Relaxed structures from a DFT study of the aqueous cleavage of the Ge-O bond of Ge(OH)3-OGe(OH)3 (a cluster model of GeO2) by HO2⁻ (keeping its O-O bond); 3 further explicit waters

They can include metastable forms and fragments. Learned potentials proposed many of the starting structures.

The reactants' complex (2 Ge, 13 H and 12 O atoms, charge -1, singlet), relaxed in B3LYP-D4 in a continuum of water:
27
pbc="F F F"
O 0.476 -0.094 2.07
Ge 1.596 0.989 1.221
O 3.03 1.128 2.259
O 0.885 2.602 1.083
O 2.091 0.337 -0.345
Ge 1.158 -0.395 -1.699
O 1.348 -2.168 -1.543
O 2.205 0.062 -3.082
O -0.473 0.144 -1.798
O -2.535 -1.264 -1.221
O -2.422 -1.636 0.169
O -1.241 2.261 -0.535
O 0.043 -2.492 0.861
O -2.192 0.661 1.506
H 0.412 -0.999 1.663
H 3.658 1.795 1.936
H 0.097 2.587 0.475
H 0.913 -2.458 -0.706
H 1.777 -0.121 -3.933
H -1.662 -0.76 -1.421
H -2.437 -0.759 0.659
H -1.598 2.923 -1.145
H -0.926 1.472 -1.097
H 0.002 -3.297 1.399
H -0.892 -2.288 0.592
H -2.02 1.325 0.8
H -1.29 0.446 1.833

The products' complex (2 Ge, 13 H and 12 O atoms, charge -1, singlet), relaxed in B3LYP-D4 in a continuum of water:
27
pbc="F F F"
O -2.135 -4.079 -0.496
Ge -1.361 -2.519 -0.125
O -2.557 -1.308 -0.604
O 0.132 -2.405 -1.076
O -1.053 -2.539 1.62
Ge 0.031 1.505 -0.872
O -1.466 0.821 -1.782
O 0.093 3.07 -1.778
O 1.039 0.097 -1.458
O 1.448 3.208 0.887
O 1.625 2.012 0.096
O -0.898 1.472 0.691
O 2.736 0.134 1.713
O 0.113 -0.307 2.52
H -1.701 -4.823 -0.048
H -2.14 -0.521 -1.064
H 0.454 -1.469 -1.191
H -1.247 0.588 -2.698
H -0.672 3.137 -2.371
H 1.963 0.162 -1.17
H 2.382 0.829 1.1
H 1.742 3.908 0.277
H -1.817 1.207 0.529
H 1.075 -0.27 2.314
H 3.077 -0.561 1.131
H -0.585 -1.715 1.944
H -0.275 0.367 1.911

An intermediate (2 Ge, 13 H and 12 O atoms, charge -1, singlet), relaxed in B3LYP-D4 in a continuum of water:
27
pbc="F F F"
O -2.073 -1.176 -1.216
Ge -0.531 -0.557 -1.854
O -0.856 0.705 -3.065
O 0.286 -1.864 -2.732
O 0.499 0.066 -0.566
Ge 0.584 1.777 0.206
O 0.355 2.541 -1.436
O -0.838 1.405 1.282
O 2.229 1.438 0.878
O 0.698 3.59 0.866
O 0.619 3.627 2.313
O 0.641 -3.854 -0.886
O -1.929 -1.037 1.519
O 0.702 -2.048 1.171
H -2.091 -1.163 -0.225
H -0.507 1.546 -2.684
H 0.437 -2.64 -2.132
H 0.226 3.501 -1.37
H -0.918 2.087 1.969
H 2.476 0.52 0.683
H 1.535 3.444 2.591
H 1.507 -4.286 -0.929
H 0.686 -3.265 -0.088
H -1.573 -0.11 1.532
H -2.725 -1.03 2.071
H 0.769 -1.253 0.587
H -0.209 -1.964 1.515
